Relaxed structures from a DFT study of the etch step (*Ge)2(*SiH)GeH + Br(g) → (*Ge)2(*SiH)Ge• + HBr(g) (Br• taking H) on Si0.5Ge0.5(100)-(2×1), with one H on each dimer atom

They can include metastable forms, forms that only their symmetry keeps from distorting, and reference structures, such as a clean host or a free molecule. Many lattices were held, and may come from another functional. Learned potentials proposed many of the starting structures, and made any amorphous part.

A slab (1 Br, 28 Ge, 24 H and 28 Si atoms, net moment 1 μB), relaxed in r2SCAN+rVV10 with the first 32 atoms held:
81
Lattice="11.0667 0 0 0 11.0667 0 0 0 27.5" pbc="T T F"
H 3.598 0.842 6.015
H 9.121 0.841 6.005
H 4.704 1.916 6.021
H 10.257 1.954 6.036
H 0.807 3.582 6.037
H 6.372 3.599 6.017
H 1.93 4.685 6.029
H 7.483 4.721 6.046
H 9.133 6.326 6.044
H 3.584 6.371 6
H 4.724 7.489 6.036
H 10.237 7.505 6.044
H 0.831 9.102 6.049
H 6.342 9.119 6.042
H 1.928 10.234 6.017
H 7.467 10.225 6.018
Ge 2.767 0 6.959
Ge 8.3 0 6.959
Si 0 2.767 6.959
Ge 5.533 2.767 6.959
Ge 2.767 5.533 6.959
Si 8.3 5.533 6.959
Si 0 8.3 6.959
Si 5.533 8.3 6.959
Si 1.383 1.383 8.343
Ge 6.917 1.383 8.343
Si 4.15 4.15 8.343
Ge 9.683 4.15 8.343
Si 1.383 6.917 8.343
Si 6.917 6.917 8.343
Ge 4.15 9.683 8.343
Ge 9.683 9.683 8.343
Si 2.724 2.809 9.674
Si 0.052 5.511 9.705
Ge 5.53 5.536 9.726
Ge 2.753 8.281 9.747
Si 8.255 8.301 9.686
Si 5.55 11.047 9.718
Ge 11.065 0.046 9.764
Ge 8.334 2.741 9.791
Ge 4.113 1.38 10.993
Ge 9.666 6.903 10.99
Si 1.365 4.124 11.134
Si 6.935 4.167 11.067
Si 1.396 9.705 11.066
Si 9.717 1.399 11.237
Ge 4.158 6.921 11.232
Ge 6.904 9.663 11.172
Ge 5.529 2.79 12.377
Si 8.267 5.552 12.365
Ge 11.05 8.328 12.372
Si 2.761 11.057 12.371
Si 0.044 2.757 12.584
Ge 2.718 5.489 12.62
Ge 8.347 11.049 12.64
Si 5.533 8.311 12.651
Si 1.451 1.282 13.843
Ge 9.643 4.239 13.847
Si 4.074 9.773 13.846
Ge 6.821 1.411 13.937
Si 6.984 6.85 13.855
Ge 1.278 6.981 13.937
Si 9.783 9.607 13.93
Ge 4.207 4.079 13.966
Si 4.981 0.448 15.125
Ge 7.755 3.334 15.118
Si 6.044 5.098 15.119
Ge 8.797 7.782 15.139
Ge 2.261 8.867 15.134
Si 0.507 10.586 15.093
Ge 3.248 2.175 15.171
Si 10.52 6.047 15.152
H 5.351 0.032 16.508
H 5.723 5.493 16.521
H 10.863 5.643 16.543
H 0.172 10.976 16.49
H 2.824 2.518 16.614
H 8.366 8.153 16.574
H 2.669 8.525 16.584
H 9.008 2.883 16.828
Br 10.102 2.601 17.794
